Relaxed structures: C2/m Y2Si2O7(110) on Fd-3m Ge(100)

3 cells of Y2Si2O7(110) on 5 of Ge(100), with [1-10] along [001]; the film is strained by +4.3% and −3.3% in the plane and −1.1% along its normal. The learned potential PET-MAD placed the film on the substrate, for up to three pairs of terminations. DFT then relaxed up to 6 Å on each side of the interface, with the rest of the substrate held and the rest of the film rigid, and the same atoms of each slab alone.

The interface (80 Ge, 10 H, 84 O, 24 Si and 24 Y atoms), relaxed in r2SCAN+rVV10:
222
Lattice="4.0008 4.0008 0 -12.0024 8.0016 0 0 0 57.6" pbc="T T F"
H -2.807 2.016 6.796
H -1.188 2.007 6.801
H 1.194 2.016 6.796
H -6.807 6.016 6.796
H -5.189 6.008 6.801
H -2.807 6.016 6.796
H -1.188 6.008 6.801
H -9.19 10.009 6.801
H -6.807 10.017 6.796
H -5.189 10.009 6.801
Ge 0.005 2.009 7.74
Ge -7.996 6.01 7.74
Ge -3.996 6.01 7.74
Ge 0.005 6.01 7.74
Ge -7.996 10.011 7.74
Ge 0.003 0.008 9.117
Ge -3.997 4.009 9.117
Ge 0.003 4.009 9.117
Ge -7.998 8.01 9.117
Ge -3.997 8.01 9.117
Ge -5.998 4.005 10.527
Ge -1.997 4.005 10.527
Ge 2.004 4.005 10.527
Ge -9.999 8.006 10.527
Ge -5.998 8.006 10.527
Ge -1.999 2.005 11.947
Ge 2.001 2.005 11.947
Ge -6 6.005 11.947
Ge -1.999 6.005 11.947
Ge -6 10.006 11.947
Ge 0 2 13.364
Ge -8.002 6.001 13.364
Ge -4.001 6.001 13.364
Ge 0 6.001 13.364
Ge -8.002 10.002 13.364
Ge 0 0 14.779
Ge -4.001 4.001 14.779
Ge 0 4.001 14.779
Ge -8.002 8.002 14.779
Ge -4.001 8.002 14.779
Ge -6.001 4.001 16.193
Ge -2 4.001 16.193
Ge 2 4.001 16.193
Ge -10.002 8.002 16.193
Ge -6.001 8.002 16.193
Ge -2 2 17.608
Ge 2 2 17.608
Ge -6.001 6.001 17.608
Ge -2 6.001 17.608
Ge -6.001 10.002 17.608
Ge 0 2 19.022
Ge -8.002 6.001 19.022
Ge -4.001 6.001 19.022
Ge 0 6.001 19.022
Ge -8.002 10.002 19.022
Ge 0 0 20.437
Ge -4.001 4.001 20.437
Ge 0 4.001 20.437
Ge -8.002 8.002 20.437
Ge -4.001 8.002 20.437
Ge -6.001 4.001 21.851
Ge -2 4.001 21.851
Ge 2 4.001 21.851
Ge -10.002 8.002 21.851
Ge -6.001 8.002 21.851
Ge -2 2 23.266
Ge 2 2 23.266
Ge -6.001 6.001 23.266
Ge -2 6.001 23.266
Ge -6.001 10.002 23.266
Ge 0.002 5.985 24.594
Ge 0.003 2.001 24.731
Ge -8.003 6.035 24.678
Ge -4.006 5.976 24.718
Ge -7.998 9.96 24.681
Ge -3.988 3.882 26.072
Ge 0.018 4.101 26.083
Ge -4.007 8.041 26.072
Ge -7.978 11.936 26.101
Ge -7.988 7.988 26.17
Ge -2.002 4.034 27.516
Ge 1.999 3.952 27.533
Ge -2.027 7.78 27.47
Ge -9.995 7.983 27.575
Ge -5.942 8.01 27.6
Ge -5.212 5.802 28.586
Ge -1.065 2.042 28.683
Ge 1.42 1.985 28.916
Ge -2.722 5.939 28.968
Ge -6.428 9.98 29.006
O -4.986 9.648 30.53
O -1.207 2.963 30.641
O -4.558 3.177 30.627
O 3.02 4.412 30.609
O -5.544 5.688 30.556
Y -0.625 5.1 31.039
Y -4.502 7.593 31.077
O -8.639 8.228 31.137
Y -8.598 10.334 31.062
Si -5.192 4.348 31.483
Si -1.236 1.632 31.597
Si -9.112 6.832 31.684
O -2.624 7.97 32.21
O 1.269 5.46 32.255
O -6.638 10.768 32.262
O -4.088 4.825 32.6
O -0.086 1.706 32.765
O -8.046 6.464 32.926
O -1.474 5.293 33.042
O -5.563 7.762 32.995
O 2.483 2.638 33.11
Si 1.084 2.199 33.817
Si -2.918 4.97 33.757
Si -6.947 7.402 33.796
Y 0.519 5.604 34.328
Y -3.519 8.347 34.305
Y -7.496 10.935 34.293
O -7.639 8.69 34.485
O 0.424 3.419 34.654
O -2.742 3.637 34.677
O -3.501 6.164 34.674
O -10.705 8.929 34.812
O -6.676 6.275 34.934
O -1.787 1.312 35.904
O -5.788 3.979 35.904
O -9.789 6.646 35.904
O -0.991 5.478 35.966
O -4.992 8.145 35.966
O -8.992 10.813 35.966
Y -1.039 3.316 36.342
Y -5.04 5.984 36.342
Y -9.041 8.651 36.342
Si 2.397 4.009 36.86
Si -1.603 6.676 36.86
Si -5.604 9.344 36.86
O 0.964 3.663 37.562
O -3.037 6.33 37.562
O -7.038 8.997 37.562
O -0.442 0.309 37.988
O -4.443 2.977 37.988
O -8.444 5.644 37.988
O -1.844 3.622 38.408
O -5.845 6.289 38.408
O -9.846 8.957 38.408
Si -3.277 3.276 39.112
Si -7.278 5.943 39.112
Si -11.279 8.61 39.112
Y 0.16 3.967 39.629
Y -3.841 6.634 39.629
Y -7.842 9.301 39.629
O 0.114 1.806 40.008
O -3.887 4.473 40.008
O -7.888 7.14 40.008
O 0.911 5.971 40.065
O -3.089 8.639 40.065
O -7.09 11.306 40.065
O 1.856 3.692 41.229
O -2.144 6.359 41.229
O -6.145 9.026 41.229
O -1.348 3.857 41.291
O -5.349 6.525 41.291
O -9.349 9.192 41.291
Y -1.396 1.696 41.668
Y -5.397 4.363 41.668
Y -9.398 7.03 41.668
Si 2.041 2.388 42.185
Si -1.96 5.056 42.185
Si -5.961 7.723 42.185
O 0.607 2.042 42.887
O -3.394 4.709 42.887
O -7.395 7.376 42.887
O -0.799 5.357 43.313
O -4.8 8.024 43.313
O -8.801 10.691 43.313
O -2.201 2.001 43.733
O -6.202 4.669 43.733
O -10.203 7.336 43.733
Si 0.366 5.656 44.438
Si -3.634 8.323 44.438
Si -7.635 10.99 44.438
Y -0.197 2.346 44.954
Y -4.198 5.013 44.954
Y -8.199 7.68 44.954
O -0.243 0.185 45.334
O -4.244 2.852 45.334
O -8.245 5.52 45.334
O 0.554 4.351 45.39
O -3.446 7.018 45.39
O -7.447 9.685 45.39
O 1.47 2.034 46.458
O -2.531 4.701 46.458
O -6.532 7.368 46.458
O -1.622 2.244 46.747
O -5.623 4.911 46.747
O -9.623 7.578 46.747
Y 2.25 4.025 46.971
Y -1.751 6.692 46.971
Y -5.752 9.359 46.971
Si -2.3 3.493 47.527
Si -6.301 6.16 47.527
Si -10.302 8.827 47.527
O 0.277 0.4 48.222
O -3.723 3.067 48.222
O -7.724 5.734 48.222
O -1.215 4.123 48.602
O -5.216 6.79 48.602
O -9.217 9.457 48.602
O 1.438 4.121 49.04
O -2.563 6.788 49.04
O -6.564 9.455 49.04
Si -0.046 3.996 49.791
Si -4.046 6.663 49.791
Si -8.047 9.33 49.791
Y -0.717 0.553 50.15
Y -4.717 3.22 50.15
Y -8.718 5.888 50.15
O -0.207 2.575 50.521
O -4.207 5.242 50.521
O -8.208 7.909 50.521
O -0.087 5.286 50.767
O -4.088 7.953 50.767
O -8.089 10.62 50.767

The strained slab of C2/m Y2Si2O7(110) alone (84 O, 24 Si and 24 Y atoms), relaxed in r2SCAN+rVV10:
132
Lattice="4.0008 4.0008 0 -12.0024 8.0016 0 0 0 33.6" pbc="T T F"
O 2.86 4.333 6.695
O -1.141 7 6.695
O -5.141 9.668 6.695
O -9.006 8.367 6.949
O -1.003 3.032 6.95
O -5.003 5.699 6.951
Y -0.514 5.061 7.29
Y -4.515 7.729 7.29
Y -8.516 10.396 7.29
Si -1.189 1.614 7.676
Si -5.189 4.281 7.676
Si -9.19 6.949 7.676
O 1.325 5.504 8.412
O -2.676 8.173 8.412
O -6.677 10.839 8.412
O -0.032 1.473 8.876
O -4.033 4.139 8.876
O -8.034 6.809 8.875
O 2.477 2.552 9.216
O -1.524 5.219 9.216
O -5.524 7.887 9.216
Si 1.061 2.132 9.928
Si -2.94 4.799 9.928
Si -6.941 7.466 9.927
Y 0.506 5.613 10.478
Y -3.495 8.28 10.478
Y -7.496 10.948 10.478
O 0.386 3.389 10.696
O -3.615 6.056 10.696
O -7.615 8.723 10.697
O -2.703 3.594 11
O -6.703 6.261 10.999
O -10.704 8.928 10.999
O -1.789 1.278 12.054
O -5.79 3.946 12.054
O -0.992 5.445 12.116
O -9.791 6.613 12.054
O -4.993 8.112 12.116
O -8.994 10.779 12.116
Y -1.041 3.283 12.492
Y -5.042 5.95 12.492
Y -9.043 8.618 12.492
Si 2.396 3.976 13.01
Si -1.605 6.643 13.01
Si -5.606 9.31 13.01
O 0.962 3.63 13.712
O -3.039 6.297 13.712
O -7.04 8.964 13.712
O 3.557 4.277 14.138
O -0.444 6.944 14.138
O -4.445 9.611 14.138
O -1.846 3.589 14.558
O -5.847 6.256 14.558
O -9.848 8.923 14.558
Si -3.279 3.242 15.262
Si -7.28 5.91 15.262
Si -11.281 8.577 15.262
Y 0.158 3.934 15.779
Y -3.843 6.601 15.779
Y -7.844 9.268 15.779
O 0.112 1.773 16.158
O -3.889 4.44 16.158
O 0.91 5.938 16.215
O -7.889 7.107 16.158
O -3.091 8.605 16.215
O -7.092 11.273 16.215
O 1.855 3.658 17.379
O -1.349 3.824 17.441
O -2.146 6.325 17.379
O -5.35 6.491 17.441
O -6.147 8.993 17.379
O -9.351 9.159 17.441
Y -1.398 1.662 17.818
Y -5.399 4.33 17.818
Y -9.4 6.997 17.818
Si 2.039 2.355 18.335
Si -1.962 5.022 18.335
Si -5.963 7.69 18.335
O 0.605 2.009 19.037
O -3.396 4.676 19.037
O -7.397 7.343 19.037
O -0.801 5.324 19.463
O -4.802 7.991 19.463
O -8.803 10.658 19.463
O -2.203 1.968 19.883
O -6.204 4.635 19.883
O -10.205 7.303 19.883
Si 0.365 5.622 20.588
Si -3.636 8.29 20.588
Si -7.637 10.957 20.588
Y -0.199 2.313 21.104
Y -4.2 4.98 21.104
Y -8.201 7.647 21.104
O 3.756 4.153 21.484
O 0.553 4.317 21.54
O -0.245 6.82 21.484
O -3.448 6.985 21.54
O -4.246 9.487 21.484
O -7.449 9.652 21.54
O 1.468 2 22.608
O -2.532 4.668 22.608
O -6.533 7.335 22.608
O -1.624 2.211 22.897
O -5.624 4.878 22.897
O -9.625 7.545 22.897
Y 2.248 3.991 23.121
Y -1.753 6.659 23.121
Y -5.754 9.326 23.121
Si -2.302 3.46 23.677
Si -6.303 6.127 23.677
Si -10.304 8.794 23.677
O 0.276 0.366 24.372
O -3.725 3.033 24.372
O -7.726 5.701 24.372
O -1.217 4.09 24.752
O -5.218 6.757 24.752
O -9.219 9.424 24.752
O 1.436 4.088 25.19
O -2.565 6.755 25.19
O -6.566 9.422 25.19
Si -0.047 3.963 25.942
Si -4.048 6.63 25.942
Si -8.049 9.297 25.942
Y -0.718 0.52 26.3
Y -4.719 3.187 26.3
Y -8.72 5.854 26.3
O -0.208 2.542 26.671
O -4.209 5.209 26.671
O -8.21 7.876 26.671
O -0.089 5.253 26.917
O -4.09 7.92 26.917
O -8.09 10.587 26.917
